Relaxed surfaces of Mn2AsTe (P-6m2)

Miller indices refer to the conventional cell with roughly a = 4.0 Å, c = 6.1 Å. A slab's termination, or an adsorbate's site, needn't be the most stable one. Unless it was free, the lattice is the bulk crystal's, which may come from another functional.

A (10-10) slab (8 As, 16 Mn and 8 Te atoms), relaxed in RPBE with the first 16 atoms held:
32
Lattice="6.1317 0 0 0 7.942 0 0 0 26.8171" pbc="T T F"
Te 3.066 3.941 5.756
Te 3.066 7.912 5.756
Mn 1.525 1.944 7.122
Mn 4.607 1.944 7.122
Mn 1.525 5.915 7.122
Mn 4.607 5.915 7.122
As 0 3.933 8.026
As 0 7.904 8.026
Te 3.066 1.968 9.417
Te 3.066 5.939 9.417
Mn 1.367 3.96 10.446
Mn 4.764 3.96 10.446
Mn 1.367 7.931 10.446
Mn 4.764 7.931 10.446
As 0 1.976 11.566
As 0 5.947 11.566
Te 3.066 3.97 12.776
Te 3.066 7.941 12.776
Mn 1.387 1.972 13.869
Mn 4.745 1.972 13.869
Mn 1.387 5.943 13.869
Mn 4.745 5.943 13.869
As 0 0.017 14.897
As 0 3.988 14.897
Te 3.066 2.067 16.364
Te 3.066 6.038 16.364
Mn 1.276 0.096 17.135
Mn 4.856 0.096 17.135
Mn 1.276 4.067 17.135
Mn 4.856 4.067 17.135
As 0 2.092 18.262
As 0 6.063 18.262

A (10-10) slab with O added as an adsorbate (8 As, 16 Mn, 1 O and 8 Te atoms), relaxed in RPBE with the first 16 atoms held:
33
Lattice="6.1317 0 0 0 7.942 0 0 0 26.8171" pbc="T T F"
As 0 2.092 6.041
As 0 6.063 6.041
Mn 1.276 0.097 7.169
Mn 4.856 0.097 7.169
Mn 1.276 4.068 7.169
Mn 4.856 4.068 7.169
Te 3.066 2.073 7.948
Te 3.066 6.044 7.948
As 0 0.033 9.411
As 0 4.004 9.411
Mn 1.367 1.996 10.441
Mn 4.764 1.996 10.441
Mn 1.367 5.967 10.441
Mn 4.764 5.967 10.441
Te 3.066 0.022 11.566
Te 3.066 3.993 11.566
As 0 2.005 12.742
As 0 5.957 12.744
Mn 1.357 0.072 13.855
Mn 4.775 0.072 13.855
Mn 1.357 3.951 13.889
Mn 4.775 3.951 13.889
Te 3.066 5.968 14.809
Te 3.066 1.964 15.085
As 0 4.051 16.146
As 0 7.884 16.153
Mn 1.537 5.926 17.086
Mn 4.595 5.926 17.086
Mn 1.394 1.921 17.458
Mn 4.738 1.921 17.458
Te 3.066 4.056 18.508
Te 3.066 7.767 18.529
O 0 1.955 18.612

A (10-10) slab (8 As, 16 Mn and 8 Te atoms), relaxed in RPBE with the first 16 atoms held:
32
Lattice="6.1317 0 0 0 7.942 0 0 0 26.8171" pbc="T T F"
As 0 2.092 6.041
As 0 6.063 6.041
Mn 1.276 0.097 7.169
Mn 4.856 0.097 7.169
Mn 1.276 4.068 7.169
Mn 4.856 4.068 7.169
Te 3.066 2.073 7.948
Te 3.066 6.044 7.948
As 0 0.033 9.411
As 0 4.004 9.411
Mn 1.367 1.996 10.441
Mn 4.764 1.996 10.441
Mn 1.367 5.967 10.441
Mn 4.764 5.967 10.441
Te 3.066 0.022 11.566
Te 3.066 3.993 11.566
As 0 1.993 12.75
As 0 5.965 12.749
Mn 1.333 0.027 13.894
Mn 4.799 0.027 13.894
Mn 1.33 3.996 13.892
Mn 4.801 3.996 13.892
Te 3.066 2 14.893
Te 3.066 5.97 14.889
As 0 3.936 16.303
As 0 7.911 16.304
Mn 1.536 1.948 17.196
Mn 4.596 1.948 17.196
Mn 1.535 5.916 17.191
Mn 4.597 5.916 17.191
Te 3.066 3.952 18.566
Te 3.066 7.92 18.565
